Relaxed surfaces of La3NbO4Br6 (P63/m)

Miller indices refer to the conventional cell with roughly a = 13.3 Å, c = 4.1 Å. A slab's termination, or an adsorbate's site, needn't be the most stable one. Unless it was free, the lattice is the bulk crystal's, which may come from another functional.

A (10-10) slab (12 Br, 6 La, 2 Nb and 8 O atoms), relaxed in r2SCAN+rVV10:
28
Lattice="4.04 0 0 0 13.4483 0 0 0 28.9797" pbc="T T F"
Br 1.01 12.201 8.064
Br 1.01 3.596 9.86
Br 1.01 9.16 10.241
La 3.03 11.499 10.169
O 1.01 12.325 11.195
Br 3.03 6.409 11.444
La 3.03 3.127 12.022
O 1.01 1.887 12.404
O 3.03 0.091 12.509
Nb 1.01 0.029 12.665
Br 3.03 10.245 13.058
La 1.01 7.817 13.261
Br 1.01 4.707 13.856
O 1.01 12.768 14.416
O 3.03 7.405 14.563
Br 3.03 2.017 15.123
La 3.03 12.355 15.719
Br 1.01 9.928 15.921
Nb 3.03 6.696 16.315
O 1.01 6.633 16.471
O 3.03 4.837 16.576
La 1.01 3.597 16.958
Br 1.01 0.316 17.536
O 3.03 7.847 17.785
Br 3.03 11.013 18.738
La 1.01 8.673 18.811
Br 3.03 3.128 19.119
Br 3.03 7.972 20.916

A (11-20) slab (24 Br, 12 La, 4 Nb and 16 O atoms), relaxed in r2SCAN+rVV10 with the first 34 atoms held:
56
Lattice="4.04 0 0 0 23.2931 0 0 0 31.726" pbc="T T F"
Br 1.01 20.377 12.265
O 1.01 7.764 12.501
Nb 3.03 7.764 12.501
Nb 1.01 15.529 12.501
O 3.03 15.529 12.501
Br 3.03 2.916 12.737
O 1.01 17.282 13.193
La 3.03 18.523 13.591
Br 1.01 10.8 13.672
O 1.01 14.053 13.673
O 3.03 8.042 14.365
Br 1.01 5.232 14.544
La 3.03 13.087 14.549
Br 3.03 21.631 14.909
Br 1.01 1.254 15.144
La 1.01 8.318 15.64
Br 3.03 16.032 15.716
Br 1.01 18.908 16.01
La 3.03 3.329 16.086
Br 3.03 10.393 16.582
Br 1.01 13.309 16.817
Br 3.03 6.414 17.182
La 1.01 21.852 17.177
O 1.01 3.605 17.361
Br 3.03 0.847 18.054
La 1.01 16.416 18.135
O 3.03 20.886 18.053
O 3.03 17.658 18.533
Br 1.01 8.73 18.989
Nb 1.01 3.882 19.225
O 3.03 3.882 19.225
O 1.01 19.411 19.225
Nb 3.03 19.411 19.225
Br 3.03 14.563 19.461
Br 1.01 16.454 7.75
Br 3.03 9.601 8.317
Br 1.01 12.787 8.333
Br 3.03 4.175 9.247
La 3.03 14.891 9.32
La 1.01 10.216 10.439
O 1.01 15.264 10.651
O 3.03 9.247 11.345
Br 3.03 12.484 11.313
La 1.01 4.757 11.39
O 3.03 6.057 11.752
O 1.01 5.589 19.974
La 3.03 6.889 20.336
O 1.01 2.4 20.381
Br 1.01 22.456 20.413
O 3.03 19.675 21.075
La 3.03 1.431 21.287
La 1.01 20.049 22.406
Br 1.01 7.471 22.479
Br 1.01 2.046 23.409
Br 3.03 22.153 23.393
Br 3.03 18.485 23.976

A (10-10) slab (24 Br, 12 La, 4 Nb and 16 O atoms), relaxed in r2SCAN+rVV10 with the first 32 atoms held:
56
Lattice="4.04 0 0 0 13.4483 0 0 0 40.6262" pbc="T T F"
Br 1.01 4.681 13.899
O 1.01 12.757 14.302
O 3.03 7.416 14.678
Br 3.03 2.043 15.081
La 3.03 12.358 15.543
Br 1.01 9.939 15.928
O 1.01 6.724 16.431
Nb 3.03 6.724 16.431
O 3.03 4.86 16.708
La 1.01 3.586 16.984
Br 1.01 0.236 17.397
O 3.03 7.896 17.906
Br 3.03 11.041 18.651
La 1.01 8.773 18.872
Br 3.03 2.643 19.059
Br 1.01 5.553 19.467
Br 3.03 7.896 21.16
Br 1.01 10.805 21.567
La 3.03 4.676 21.754
Br 1.01 2.408 21.975
O 1.01 5.552 22.72
Br 3.03 13.213 23.229
La 3.03 9.863 23.642
O 1.01 8.588 23.918
Nb 1.01 6.724 24.195
O 3.03 6.724 24.195
Br 3.03 3.51 24.699
La 1.01 1.09 25.083
Br 1.01 11.405 25.545
O 1.01 6.032 25.948
O 3.03 0.692 26.325
Br 3.03 8.767 26.728
Br 1.01 12.104 7.973
Br 1.01 3.735 9.859
La 3.03 11.436 10.087
Br 1.01 9.131 10.226
O 1.01 12.335 11.094
Br 3.03 6.444 11.551
La 3.03 3.176 11.995
O 1.01 1.901 12.306
O 3.03 0.088 12.465
Nb 1.01 0.039 12.559
Br 3.03 10.223 13.028
La 1.01 7.801 13.415
La 3.03 5.647 27.211
Br 1.01 3.225 27.598
Nb 3.03 13.409 28.067
O 1.01 13.36 28.161
O 3.03 11.547 28.32
La 1.01 10.273 28.631
Br 1.01 7.005 29.075
O 3.03 1.114 29.532
Br 3.03 4.318 30.4
La 1.01 2.013 30.539
Br 3.03 9.713 30.767
Br 3.03 1.344 32.653
